Relaxed point defects in CaTa2O6 (Pm-3)

Each is one defect in a periodic cell, named by the atoms that it adds and removes. Nearby atoms may have rearranged, and its site needn't be the most stable one. Unless it was free, the lattice is the bulk crystal's, which may come from another functional.

One interstitial Cu atom (Ca8CuO48Ta16, charge +1), loosely relaxed in r2SCAN:
73
Lattice="7.7808 7.7808 0 7.7808 0 -7.7808 0 7.7808 -7.7808" pbc="T T T"
Ca 7.908 7.813 -15.343
Ta 13.563 13.62 -13.664
Ta 9.739 9.719 -13.574
O 7.755 6.011 -13.387
O 7.778 9.535 -13.45
O 9.509 11.668 -13.238
Ca 15.321 11.666 -11.847
O 10.061 6.188 -11.679
O 10.055 9.37 -11.691
O 13.384 10.003 -11.689
O 13.277 13.256 -11.686
O 10.097 13.94 -11.692
Ca 4.022 7.808 -11.425
Ca 11.822 7.785 -11.433
Cu 11.706 12.071 -11.223
O 7.764 5.507 -10.123
O 7.799 10.099 -10.068
O 7.796 13.247 -10.082
O 6.017 7.776 -10.038
O 10.147 11.669 -10.012
Ta 9.671 5.833 -9.735
Ta 5.862 9.747 -9.681
Ta 9.686 9.702 -9.73
Ta 13.643 9.719 -9.666
Ta 9.659 13.652 -9.703
Ta 5.871 5.867 -9.638
O 11.677 6.065 -9.551
O 3.901 9.505 -9.576
O 11.686 9.459 -9.571
O 3.901 6.103 -9.509
O 9.334 7.788 -9.465
O 5.558 3.884 -9.327
O 5.571 11.673 -9.324
Ca 11.446 3.881 -7.915
Ca 11.453 11.667 -7.875
O 9.523 2.161 -7.809
O 9.486 5.627 -7.809
O 6.191 6.174 -7.777
O 6.161 9.36 -7.798
O 13.932 9.373 -7.782
O 9.555 10.001 -7.811
O 9.506 13.343 -7.808
Ca 7.919 7.787 -7.55
O 3.872 5.528 -6.186
O 11.652 5.526 -6.234
O 3.878 10.029 -6.204
O 11.662 10.028 -6.173
O 2.047 7.767 -6.146
O 9.843 7.79 -6.133
O 6.059 3.887 -6.017
O 6.058 11.665 -6.049
Ta 5.784 9.723 -5.861
Ta 5.783 1.943 -5.834
Ta 1.951 5.838 -5.769
Ta 5.777 5.833 -5.823
Ta 9.732 5.851 -5.803
Ta 9.737 9.738 -5.782
O 7.772 9.529 -5.668
O 7.775 6.017 -5.633
O 5.466 7.777 -5.556
O 1.693 3.893 -5.454
O 13.251 7.766 -5.537
Ca 7.573 3.888 -4.068
O 5.661 2.187 -3.898
O 5.628 5.594 -3.893
O 10.039 9.385 -3.901
O 7.775 10.059 -2.312
O 6.028 7.774 -2.234
O 2.219 3.897 -2.107
Ta 1.899 1.963 -1.961
Ta 5.847 5.83 -1.907
O 9.339 7.774 -1.696
O 6.183 6.183 -0.008

One interstitial K atom (Ca8KO48Ta16, charge +1), loosely relaxed in r2SCAN:
73
Lattice="7.7808 7.7808 0 7.7808 0 -7.7808 0 7.7808 -7.7808" pbc="T T T"
Ta 9.721 9.775 -13.571
Ta 13.619 13.643 -13.644
O 7.767 5.934 -13.336
O 7.77 9.623 -13.342
O 9.518 11.68 -13.241
O 10.097 9.424 -11.661
O 13.426 10.012 -11.669
Ca 15.428 11.688 -11.667
O 13.407 13.351 -11.686
O 10.097 13.922 -11.687
Ca 3.947 7.781 -11.65
O 7.776 5.883 -10.052
O 9.542 11.667 -10.102
O 5.574 7.786 -9.998
O 7.779 9.662 -10.015
Ta 9.71 13.58 -9.771
Ta 5.873 5.827 -9.739
Ta 9.742 5.829 -9.727
Ta 9.747 9.744 -9.735
Ta 13.623 9.717 -9.703
Ta 5.873 9.752 -9.741
O 1.934 7.781 -9.497
O 9.713 7.783 -9.452
O 5.916 3.891 -9.403
O 11.665 5.645 -9.408
O 3.881 5.666 -9.437
O 3.882 9.899 -9.437
O 11.666 9.922 -9.408
O 5.916 11.682 -9.401
O 9.499 2.121 -7.781
Ca 3.963 3.91 -7.8
O 9.45 5.611 -7.786
O 6.148 6.21 -7.789
O 13.958 6.23 -7.787
Ca 0.223 7.796 -7.751
K 3.935 7.785 -7.786
Ca 7.975 7.808 -7.752
O 13.951 9.343 -7.786
O 6.131 9.368 -7.785
O 9.468 9.965 -7.78
Ca 3.964 11.655 -7.798
O 9.496 13.438 -7.785
O 5.952 3.889 -6.158
O 11.668 5.612 -6.176
O 11.669 9.955 -6.162
O 5.953 11.679 -6.152
O 3.883 5.636 -6.149
O 1.977 7.781 -6.056
O 9.767 7.784 -6.11
O 3.884 9.924 -6.14
Ta 5.843 1.939 -5.864
Ta 1.938 5.797 -5.787
Ta 5.872 5.826 -5.825
Ta 9.752 5.829 -5.832
Ta 9.755 9.747 -5.832
Ta 5.876 9.754 -5.825
O 7.781 5.932 -5.552
O 5.549 7.782 -5.575
O 7.782 9.61 -5.571
O 13.314 7.786 -5.548
O 1.73 3.886 -5.45
O 2.313 1.638 -3.901
O 5.647 2.234 -3.901
Ca 7.649 3.905 -3.891
O 5.631 5.564 -3.891
O 2.318 6.141 -3.882
Ca 3.945 7.784 -3.905
O 1.767 3.897 -2.314
O 7.763 5.89 -2.262
O 5.562 7.787 -2.249
O 7.765 9.67 -2.244
Ta 1.933 1.989 -1.996
Ta 5.839 5.863 -1.919

One interstitial O atom (Ca8O49Ta16), relaxed in r2SCAN with the lattice free:
73
Lattice="7.7223 7.7898 -0.1 7.6221 0 7.6679 7.7223 -7.7898 -0.1" pbc="T T T"
O 6.179 -6.16 -0.065
O 9.422 -5.656 -0.117
Ca 11.176 -3.902 -0.062
O 9.422 -2.148 -0.117
O 6.179 -1.643 -0.065
Ca 11.308 3.888 -0.001
O 5.644 3.888 0.865
O 5.502 -3.902 1.504
O 11.58 -1.771 1.528
O 16.967 -0.007 1.471
O 9.245 -0.007 1.571
O 11.564 1.717 1.578
O 3.858 1.758 1.628
Ta 13.507 -1.889 1.662
O 3.842 -1.731 1.678
Ta 13.502 1.948 1.69
Ta 9.564 -5.844 1.818
Ta 5.779 -1.961 1.79
Ta 9.564 -1.959 1.818
Ta 5.785 1.875 1.762
Ta 9.561 1.946 1.796
Ta 9.561 5.83 1.796
O 9.899 3.888 1.949
O 9.886 -3.902 1.954
O 13.651 -0.007 2.014
O 15.405 -2.309 2.11
O 5.929 -0.007 2.114
O 15.419 2.286 2.135
O 13.125 -3.902 2.221
O 7.697 -2.3 2.236
O 7.682 2.295 2.21
Ca 11.732 0.014 3.498
Ca 4.01 -0.028 3.598
O 10.011 -6.193 3.744
O 13.219 -5.845 3.749
O 13.219 -1.958 3.749
O 10.011 -1.611 3.744
O 9.969 1.613 3.745
O 13.25 2.125 3.724
O 13.25 5.651 3.724
O 9.969 6.163 3.745
Ca 15.14 -3.902 3.818
Ca 15.118 3.888 3.861
O 9.334 -3.902 5.308
O 15.38 -1.728 5.413
O 20.753 -0.029 5.369
O 15.39 1.723 5.388
O 9.334 3.888 5.351
Ta 17.311 -1.936 5.506
O 7.668 -1.737 5.488
O 13.031 0.015 5.469
O 7.658 1.714 5.513
Ta 17.316 1.933 5.51
Ta 13.363 -5.854 5.637
Ta 9.594 -1.946 5.61
Ta 13.363 -1.949 5.637
Ta 9.588 1.922 5.606
O 13.706 -3.902 5.697
Ta 13.379 1.941 5.674
Ta 13.379 5.835 5.674
O 13.731 3.888 5.807
O 17.477 -0.005 5.857
O 19.227 -2.302 5.956
O 9.754 -0.009 5.957
O 19.226 2.298 5.971
O 11.504 -2.312 6.071
O 11.505 2.288 6.056
Ca 15.533 -0.046 7.282
Ca 7.81 0.032 7.382
O 17.056 2.147 7.54
O 17.056 5.629 7.54
O 13.839 1.509 7.573
O 13.839 6.267 7.573

N in place of one O atom (Ca8NO47Ta16, charge +1), loosely relaxed in r2SCAN:
72
Lattice="7.7808 7.7808 0 7.7808 0 -7.7808 0 7.7808 -7.7808" pbc="T T T"
O 10.161 10.167 -15.553
O 8.791 8.166 -13.859
N 7.928 9.417 -13.86
Ta 9.892 9.838 -13.606
Ta 13.594 13.577 -13.571
O 13.363 11.608 -13.416
O 9.8 11.704 -13.338
O 7.755 5.514 -13.217
Ca 7.816 11.496 -11.785
O 10.006 6.303 -11.721
O 6.065 9.478 -11.662
O 13.258 13.945 -11.675
O 9.613 9.623 -11.638
Ca 11.688 7.934 -11.377
Ca 3.917 7.97 -11.428
O 13.921 11.678 -10.086
O 9.422 11.737 -9.977
O 7.767 6.112 -9.879
O 11.694 9.89 -9.928
Ta 5.818 5.809 -9.754
Ta 9.71 5.852 -9.765
Ta 9.737 13.669 -9.75
Ta 5.862 9.753 -9.702
Ta 9.734 9.801 -9.66
Ta 13.638 9.764 -9.684
O 2.197 7.853 -9.554
O 5.638 7.787 -9.512
O 9.921 7.817 -9.499
O 13.448 7.792 -9.522
O 7.817 1.74 -9.374
O 11.656 13.285 -9.429
O 7.801 9.496 -9.348
Ca 7.762 7.589 -7.975
O 5.556 2.277 -7.778
O 6.041 5.583 -7.794
O 9.519 5.634 -7.803
O 5.53 10.054 -7.785
O 6.005 13.358 -7.808
Ca 11.778 4.106 -7.715
O 10.072 10.126 -7.743
O 9.461 13.68 -7.71
Ca 3.978 3.997 -7.639
O 6.186 7.735 -6.228
O 13.784 7.687 -6.207
O 9.405 7.792 -6.246
O 3.889 5.853 -6.088
O 11.638 5.863 -6.096
O 7.789 9.947 -5.977
Ta 5.877 1.833 -5.852
Ta 5.854 9.648 -5.871
Ta 1.907 5.722 -5.776
Ta 5.855 5.84 -5.819
Ta 9.708 5.903 -5.821
Ta 9.752 9.642 -5.843
O 5.884 3.811 -5.626
O 2.125 3.899 -5.601
O 3.911 9.132 -5.598
O 11.688 9.343 -5.572
O 7.797 5.632 -5.436
Ca 7.752 11.388 -4.015
O 5.515 6.184 -3.917
O 10.056 6.225 -3.891
O 6.037 9.51 -3.904
O 9.544 9.547 -3.904
O 1.645 3.931 -2.34
O 6.165 3.897 -2.312
O 3.919 2.138 -2.215
O 7.789 6.117 -2.11
Ta 5.843 5.805 -2
Ta 1.974 2.032 -1.884
O 3.884 5.539 -1.769
Ca 7.66 7.606 -0.199

N in place of one O atom (Ca8NO47Ta16, charge +3), loosely relaxed in r2SCAN:
72
Lattice="7.7808 7.7808 0 7.7808 0 -7.7808 0 7.7808 -7.7808" pbc="T T T"
Ta 13.639 13.546 -13.621
Ta 9.978 9.744 -13.339
O 13.858 11.653 -13.281
O 11.7 13.604 -13.345
O 9.508 11.644 -13.14
Ca 11.759 15.351 -11.816
O 6.043 6.074 -11.657
O 13.201 9.401 -11.727
Ca 7.735 4.117 -11.551
O 9.58 6.027 -11.606
O 10.216 9.278 -11.578
O 7.816 9.946 -10.232
O 13.434 11.691 -10.014
O 11.676 6.066 -9.904
O 3.911 6.207 -9.917
O 9.865 11.711 -9.899
Ta 5.877 9.675 -9.821
Ta 13.608 9.736 -9.829
Ta 5.86 5.865 -9.701
Ta 9.709 9.716 -9.674
Ta 9.773 13.688 -9.673
O 7.792 5.559 -9.561
Ta 9.71 5.871 -9.649
O 13.812 7.8 -9.476
O 3.897 9.603 -9.468
O 7.804 13.535 -9.481
O 6.182 7.774 -9.407
O 11.634 9.676 -9.447
O 9.43 7.771 -9.31
O 1.694 7.889 -9.244
Ca 11.687 11.6 -8.068
O 5.934 2.217 -7.85
O 5.565 5.451 -7.774
O 6.128 9.872 -7.806
O 9.388 9.96 -7.775
O 5.598 13.335 -7.763
Ca 7.661 15.383 -7.789
O 2.266 5.541 -7.73
O 10.057 5.463 -7.72
Ca 7.742 7.909 -7.618
O 8.524 2.173 -7.29
O 3.882 10.099 -6.326
N 7.934 2.029 -6.182
O 7.809 6.036 -6.154
O 11.611 10.134 -6.187
O 9.865 7.796 -6.081
O 13.617 7.829 -6.099
O 7.806 13.77 -6.093
O 5.692 7.74 -6.049
O 2.009 7.858 -6.022
Ta 5.663 1.979 -5.935
Ta 5.878 5.763 -5.881
Ta 5.845 9.719 -5.877
Ta 9.663 9.75 -5.883
Ta 1.963 5.784 -5.817
Ta 9.747 5.822 -5.843
O 3.923 5.734 -5.564
O 7.763 9.506 -5.618
O 6.266 3.811 -5.486
O 1.669 3.882 -5.434
O 5.524 1.6 -3.951
Ca 4.026 7.485 -3.966
O 10.148 9.323 -3.955
O 6.06 5.981 -3.881
O 9.551 6.106 -3.835
Ca 7.809 4.177 -3.666
O 7.794 9.947 -2.404
Ta 1.975 1.887 -2.201
O 5.724 3.874 -2.123
O 2.129 3.805 -1.974
Ta 5.841 5.852 -1.933
Ca 3.992 3.834 -0.355

N in place of one O atom (Ca8NO47Ta16, atomic moments summing to 0.7 μB), loosely relaxed in r2SCAN:
72
Lattice="7.7808 7.7808 0 7.7808 0 -7.7808 0 7.7808 -7.7808" pbc="T T T"
O 11.681 13.234 -13.902
Ta 9.783 9.773 -13.647
Ta 13.613 13.605 -13.62
O 7.78 6.134 -13.51
O 11.733 9.848 -13.311
O 9.433 11.667 -13.293
O 6.023 9.507 -11.677
O 9.538 9.508 -11.676
O 13.298 13.946 -11.688
Ca 7.781 11.413 -11.591
O 7.78 5.572 -10.106
O 3.881 9.332 -10.005
O 11.679 9.331 -10.006
O 9.965 11.662 -9.94
O 13.4 11.666 -9.948
Ta 5.838 5.873 -9.773
Ta 9.722 5.874 -9.773
Ta 9.711 13.639 -9.783
Ta 5.82 9.709 -9.707
Ta 9.739 9.709 -9.707
Ta 13.607 9.707 -9.715
O 7.78 9.985 -9.614
O 7.78 2.195 -9.53
O 3.888 5.978 -9.49
O 11.672 5.978 -9.489
O 6.164 7.778 -9.39
O 9.397 7.779 -9.388
Ca 11.664 11.842 -8.023
O 6.043 5.617 -7.798
O 9.52 5.617 -7.798
O 2.302 10.068 -7.784
O 5.5 10.066 -7.786
O 10.058 10.067 -7.786
O 13.255 10.066 -7.785
O 6.057 13.409 -7.804
O 9.507 13.408 -7.803
Ca 7.78 7.556 -7.652
Ca 7.779 15.353 -7.691
O 7.78 9.42 -6.256
N 7.78 1.685 -6.173
O 3.88 5.452 -6.12
O 2.189 7.782 -6.042
O 5.622 7.774 -6.049
O 9.937 7.775 -6.047
O 13.371 7.782 -6.043
Ta 5.778 1.992 -5.867
Ta 5.868 9.774 -5.866
Ta 9.692 9.775 -5.866
Ta 1.948 5.824 -5.838
Ta 5.819 5.826 -5.839
Ta 9.741 5.826 -5.838
O 7.78 6.071 -5.719
O 3.828 2.067 -5.53
O 6.129 3.886 -5.514
O 6.2 11.676 -5.514
O 9.363 11.677 -5.511
Ca 3.895 7.924 -4.109
Ca 11.665 7.923 -4.109
O 2.261 6.167 -3.905
O 5.502 6.163 -3.908
O 10.056 6.164 -3.908
O 6.113 9.534 -3.89
O 9.449 9.534 -3.889
Ca 7.78 11.471 -3.718
O 7.78 5.534 -2.361
O 2.158 3.886 -2.166
O 5.592 3.881 -2.161
Ta 5.849 5.857 -2.003
Ta 1.952 1.927 -1.933
O 6.165 7.771 -1.637
O 9.396 7.771 -1.634
Ca 3.894 4.06 -0.241

N in place of one O atom (Ca8NO47Ta16, charge -1), loosely relaxed in r2SCAN:
72
Lattice="7.7808 7.7808 0 7.7808 0 -7.7808 0 7.7808 -7.7808" pbc="T T T"
O 7.783 6.219 -13.963
Ta 9.703 9.706 -13.58
Ta 13.67 13.62 -13.612
N 7.777 9.513 -13.405
O 11.667 13.414 -13.404
O 9.417 11.687 -13.258
O 13.234 15.539 -13.254
O 6.242 5.56 -11.666
O 9.557 6.113 -11.673
O 10.156 9.456 -11.658
O 13.458 9.999 -11.674
Ca 7.625 11.419 -11.688
Ca 11.509 15.346 -11.666
O 9.361 3.899 -10.065
O 5.487 7.78 -10.068
O 9.372 11.682 -10.071
O 7.769 9.551 -9.99
O 11.666 13.435 -9.959
Ta 5.885 5.832 -9.73
Ta 9.701 5.776 -9.728
Ta 5.815 9.67 -9.739
Ta 9.77 9.725 -9.727
Ta 13.585 9.663 -9.729
Ta 9.706 13.555 -9.724
O 6.034 3.9 -9.494
O 2.161 7.795 -9.511
O 9.926 7.792 -9.502
O 6.042 11.687 -9.49
O 7.778 6.21 -9.381
O 11.663 10.101 -9.397
O 9.494 2.106 -7.791
Ca 4.133 4.017 -7.764
O 9.982 5.457 -7.785
O 5.562 5.997 -7.781
O 13.345 5.998 -7.779
Ca 0.211 7.97 -7.773
O 6.098 9.331 -7.797
O 13.816 9.315 -7.8
O 9.425 9.874 -7.799
Ca 4.104 11.813 -7.758
O 9.994 13.224 -7.787
Ca 8 7.933 -7.747
O 7.781 6.184 -6.169
O 3.922 10.098 -6.189
O 11.63 10.105 -6.192
O 6.004 3.905 -6.062
O 2.197 7.771 -6.062
O 9.922 7.789 -6.057
O 6.052 11.691 -6.055
Ta 5.884 1.857 -5.821
Ta 1.926 5.785 -5.841
Ta 5.881 5.822 -5.835
Ta 9.714 5.775 -5.829
Ta 5.784 9.665 -5.85
Ta 9.79 9.739 -5.838
O 3.882 5.643 -5.603
O 7.765 9.549 -5.639
O 5.497 7.773 -5.497
O 9.367 11.684 -5.504
O 2.305 1.692 -3.89
O 5.624 2.233 -3.881
O 6.227 5.568 -3.884
O 9.566 6.125 -3.888
Ca 3.741 7.535 -3.908
Ca 7.629 11.397 -3.916
O 5.477 7.777 -2.299
O 3.879 5.648 -2.17
O 7.765 9.533 -2.149
Ta 1.996 1.952 -1.931
Ta 5.885 5.833 -1.942
O 3.894 2.321 -1.625
O 7.782 6.212 -1.604

F in place of one O atom (Ca8FO47Ta16, charge +1), loosely relaxed in r2SCAN:
72
Lattice="7.7808 7.7808 0 7.7808 0 -7.7808 0 7.7808 -7.7808" pbc="T T T"
O 13.936 13.965 -15.525
Ta 9.833 9.741 -13.68
Ta 13.619 13.656 -13.635
O 7.761 5.781 -13.263
O 5.609 7.792 -13.285
O 9.507 11.625 -13.305
F 7.769 9.658 -13.222
O 10.094 9.407 -11.704
Ca 15.383 11.706 -11.693
O 10.055 13.876 -11.695
Ca 11.708 15.483 -11.659
O 13.397 9.95 -11.636
O 13.432 13.371 -11.642
O 9.456 11.653 -10.117
O 5.503 7.782 -9.969
O 7.799 6.079 -9.909
O 13.321 7.786 -9.917
O 7.803 9.463 -9.888
Ta 9.754 5.806 -9.782
Ta 9.761 9.736 -9.801
Ta 9.752 13.59 -9.785
Ta 5.836 5.836 -9.709
Ta 5.853 9.722 -9.725
Ta 13.631 9.755 -9.702
O 6.118 3.896 -9.498
O 2.116 7.768 -9.517
O 9.923 7.772 -9.499
O 3.899 5.532 -9.423
O 11.68 5.563 -9.427
O 3.899 9.999 -9.395
O 11.681 10.019 -9.381
O 6.036 11.665 -9.433
Ca 7.978 7.764 -8.016
O 9.462 2.161 -7.794
O 9.506 5.574 -7.802
O 6.154 6.203 -7.762
O 9.492 9.955 -7.779
Ca 4.005 11.713 -7.758
O 9.521 13.366 -7.792
O 6.206 1.598 -7.722
O 6.178 9.354 -7.745
Ca 11.444 11.703 -7.709
O 3.892 9.875 -6.17
O 11.646 9.875 -6.152
O 5.946 3.877 -6.071
O 3.878 5.678 -6.108
O 11.655 5.675 -6.089
O 1.791 7.794 -6.141
O 9.632 7.767 -6.132
O 5.863 11.658 -6.12
Ta 5.701 1.964 -5.889
Ta 9.69 5.804 -5.872
Ta 5.822 5.876 -5.88
Ta 5.878 9.718 -5.861
Ta 1.909 5.843 -5.833
Ta 9.652 9.722 -5.846
O 1.849 3.883 -5.555
O 7.756 5.847 -5.511
O 5.581 7.788 -5.52
O 7.763 9.738 -5.432
O 2.347 1.628 -3.914
O 5.716 2.21 -3.88
Ca 7.6 3.971 -3.944
O 5.654 5.605 -3.861
O 2.305 6.152 -3.91
Ca 3.98 7.766 -3.831
O 1.674 3.883 -2.376
O 7.792 6.032 -2.143
O 7.8 9.49 -2.145
Ta 1.986 1.972 -2.021
Ta 5.847 5.847 -1.933
Ca 7.98 7.796 -0.236

One Ta vacancy (Ca8O48Ta15, net moment 1 μB), relaxed in r2SCAN:
71
Lattice="-7.7808 -7.7808 0 0 7.7808 7.7808 -7.7808 0 -7.7808" pbc="T T T"
O -11.718 -2.364 -6.138
O -7.857 1.584 -6.041
Ta -9.727 -1.893 -5.852
O -7.834 -1.829 -5.559
O -13.98 -4.012 -5.296
O -13.09 -4.917 -4.861
O -13.687 -5.858 -4.109
Ca -8.02 -3.651 -3.87
O -9.956 -2.188 -3.881
O -13.261 -1.677 -3.916
Ca -4.155 0.129 -3.925
O -9.414 2.145 -3.862
O -2.351 -0.018 -2.28
O -6.208 3.87 -2.308
O -11.715 -5.656 -2.215
O -10.069 -0.017 -2.185
O -7.828 -1.767 -2.142
Ta -5.801 -1.986 -1.979
Ta -9.804 -1.935 -1.952
Ta -9.695 1.943 -1.955
Ta -9.634 -5.912 -1.946
Ta -13.638 -1.913 -1.931
O -5.7 0.019 -1.888
O -9.553 -3.939 -1.795
O -13.393 -0.018 -1.781
Ta -5.806 2.06 -1.802
O -9.558 3.877 -1.761
O -11.724 -2.321 -1.618
O -3.918 -2.298 -1.621
O -7.788 1.619 -1.617
Ca -7.62 -0.269 -0.168
Ca -11.347 -4.045 -0.014
O -6.109 -2.137 -0.016
O -1.743 -1.673 0.003
O -9.513 -1.646 0.007
O -10.129 1.825 0.035
O -2.246 1.808 -0.032
O -5.531 2.391 -0.005
Ca -11.509 3.778 0.005
O -6.172 5.75 -0.004
Ca -14.612 0.396 0.289
O -7.722 1.474 1.451
O -5.591 -0.012 1.614
O -3.9 5.359 1.6
O -9.522 -3.909 1.767
O -9.635 3.789 1.78
Ta -5.769 -1.82 1.934
O -13.224 -0.189 1.928
Ta -9.452 1.843 1.872
Ta -1.815 1.874 1.927
Ta -5.777 5.795 1.942
Ta -9.774 -1.96 1.958
Ta -5.765 2.031 2.044
O -7.773 -1.843 2.152
O -10.178 0.043 2.207
O -2.373 -0.041 2.246
O -3.927 2.182 2.171
O -6.31 3.809 2.318
O -6.017 1.516 3.826
O -9.388 2.124 3.827
Ca -0.269 4.071 3.944
O -2.159 5.609 3.875
O -5.448 5.942 3.909
Ca -3.983 0.187 3.96
O -6.235 3.89 5.414
O -7.825 -1.815 5.523
O -3.887 2.128 5.465
Ta -5.795 2.067 5.819
Ta -1.955 5.911 5.877
O -7.776 1.592 6.105
O -5.499 2.297 7.614

One interstitial H atom (Ca8HO48Ta16, charge +1), loosely relaxed in r2SCAN:
73
Lattice="7.7808 7.7808 0 7.7808 0 -7.7808 0 7.7808 -7.7808" pbc="T T T"
O 11.678 13.265 -13.866
Ta 9.856 9.746 -13.571
Ta 13.618 13.566 -13.565
O 7.78 6.106 -13.451
O 11.702 9.88 -13.242
O 5.505 6.172 -11.661
O 10.054 6.175 -11.66
O 6.127 9.563 -11.663
O 9.434 9.564 -11.662
O 10.022 13.915 -11.654
Ca 7.781 3.682 -11.458
Ca 7.781 11.46 -11.512
O 7.78 5.584 -10.084
O 3.893 9.356 -10.014
O 11.667 9.356 -10.014
O 9.97 11.673 -9.88
O 13.392 11.68 -9.904
Ta 5.838 5.87 -9.742
Ta 9.722 5.87 -9.742
Ta 5.83 9.715 -9.656
Ta 9.731 9.715 -9.656
Ta 13.593 9.713 -9.656
Ta 9.713 13.643 -9.731
O 3.887 6.01 -9.466
O 11.673 6.01 -9.467
O 7.78 10.006 -9.531
O 7.78 2.227 -9.438
O 1.623 7.789 -9.386
O 6.163 7.792 -9.389
O 9.398 7.793 -9.387
O 13.939 7.788 -9.388
Ca 11.651 11.853 -7.985
O 6.056 5.653 -7.77
O 9.507 5.653 -7.77
O 6.058 13.433 -7.757
O 9.505 13.433 -7.757
Ca 7.78 7.535 -7.662
O 5.481 10.041 -7.742
O 10.078 10.042 -7.741
O 2.335 10.073 -7.748
O 13.223 10.07 -7.748
Ca 7.78 15.296 -7.638
H 7.78 2.462 -7.241
O 7.78 1.837 -6.481
O 7.78 9.42 -6.242
O 3.884 5.485 -6.084
O 2.106 7.816 -6.004
O 5.584 7.791 -5.976
O 9.976 7.791 -5.976
O 13.453 7.815 -6.004
Ta 5.705 1.965 -5.791
Ta 1.943 5.786 -5.784
Ta 5.837 5.793 -5.801
Ta 9.725 5.794 -5.8
Ta 5.89 9.727 -5.823
Ta 9.671 9.727 -5.822
O 7.781 6.13 -5.698
O 3.858 2.099 -5.462
O 6.171 3.89 -5.517
O 9.392 3.891 -5.515
O 6.184 11.668 -5.494
O 9.379 11.669 -5.491
Ca 3.943 7.856 -4.029
Ca 11.618 7.857 -4.028
O 5.537 6.131 -3.874
O 6.129 9.556 -3.856
O 9.434 9.557 -3.855
O 7.78 5.554 -2.284
O 2.166 3.9 -2.123
O 5.589 3.892 -2.1
Ta 5.847 5.861 -1.951
Ta 1.967 1.933 -1.875
Ca 3.909 4.073 -0.205

One interstitial H atom (Ca8HO48Ta16, charge -1), loosely relaxed in r2SCAN:
73
Lattice="7.7808 7.7808 0 7.7808 0 -7.7808 0 7.7808 -7.7808" pbc="T T T"
Ca 11.648 11.603 -15.412
O 6.207 7.768 -13.913
O 9.278 7.804 -13.886
Ta 9.503 9.824 -13.693
Ta 13.616 13.627 -13.63
O 13.323 11.692 -13.465
O 10.125 11.71 -13.394
O 7.761 5.54 -13.252
O 7.672 9.862 -12.882
O 9.979 6.157 -11.661
O 9.991 9.507 -11.659
O 5.59 6.126 -11.646
Ca 7.856 11.776 -11.629
O 13.936 11.663 -10.053
O 9.476 11.672 -10.012
Ta 9.757 5.813 -9.75
O 7.797 6.085 -9.768
O 7.788 9.478 -9.825
Ta 5.81 9.738 -9.781
Ta 9.765 9.714 -9.782
Ta 5.819 5.817 -9.737
O 2.309 7.755 -9.655
Ta 13.603 9.734 -9.723
Ta 9.766 13.597 -9.734
O 9.958 7.772 -9.461
O 13.423 7.772 -9.469
O 5.644 7.776 -9.449
O 11.701 10.084 -9.408
O 11.687 13.222 -9.438
Ca 7.735 7.832 -8.002
O 9.65 5.527 -7.78
O 6.006 5.606 -7.768
O 5.989 9.972 -7.793
O 9.543 9.987 -7.792
O 5.997 13.386 -7.773
O 9.534 13.451 -7.773
O 6.109 2.116 -7.742
Ca 3.826 3.864 -7.569
H 8.43 3.132 -6.777
O 9.341 7.779 -6.164
O 6.155 7.783 -6.114
O 3.87 6.119 -5.993
O 3.873 9.498 -5.997
O 11.661 9.489 -6.048
Ta 5.845 5.833 -5.859
Ta 9.721 5.836 -5.871
O 11.674 6.208 -5.938
Ta 5.776 9.712 -5.875
Ta 9.669 9.716 -5.889
Ta 5.845 1.902 -5.81
Ta 1.883 5.895 -5.845
O 2.176 3.919 -5.696
O 5.569 3.881 -5.689
O 7.782 5.554 -5.551
O 7.755 10.012 -5.553
Ca 3.852 7.843 -4.146
Ca 11.587 7.731 -3.984
O 5.434 1.581 -3.868
O 9.91 6.049 -3.898
O 5.589 6.142 -3.891
O 5.598 9.452 -3.869
O 9.969 9.455 -3.943
Ca 7.785 11.609 -3.916
O 1.661 3.887 -2.305
O 6.151 3.892 -2.333
Ta 2.002 1.937 -1.997
Ta 5.799 5.82 -1.976
O 7.792 6.083 -2.029
O 7.816 9.452 -2.041
O 3.922 2.385 -1.745
O 3.905 5.443 -1.697
Ca 7.723 7.76 -0.226
O 1.983 1.964 -0.084

One interstitial H atom (Ca4HO24Ta8), relaxed in r2SCAN with the lattice free:
37
Lattice="7.7364 0 0.0881 0 7.8138 0 0.0881 0 7.7376" pbc="T T T"
O 1.558 1.663 0.026
O 1.559 6.158 0.026
O 5.997 2.276 0.093
Ca 4.096 3.911 0.143
O 5.998 5.546 0.093
O 2.238 3.911 1.62
O 6.28 0.004 1.668
O 3.897 1.693 1.775
O 3.897 6.129 1.775
Ta 1.946 1.952 1.901
Ta 1.946 5.87 1.901
Ta 5.901 1.871 1.968
Ta 5.901 5.95 1.968
O 1.761 0.004 2.214
O 5.368 3.911 2.348
O 7.731 2.326 2.395
O 7.731 5.495 2.395
H 4.688 3.911 3.041
Ca 3.688 0.004 3.689
O 5.472 1.585 3.92
O 2.209 2.176 3.894
O 2.209 5.646 3.894
O 5.472 6.236 3.92
Ca 0.309 3.911 4.048
O 6.068 3.911 5.442
O 2.313 0.004 5.614
O 7.798 1.769 5.677
O 7.798 6.052 5.677
Ta 5.862 1.947 5.79
Ta 2.065 1.973 5.836
Ta 2.065 5.848 5.836
Ta 5.862 5.874 5.79
O 1.768 3.911 5.987
O 5.758 0.004 6.18
O 3.945 2.258 6.221
O 3.945 5.563 6.221
Ca 7.778 0.004 7.462
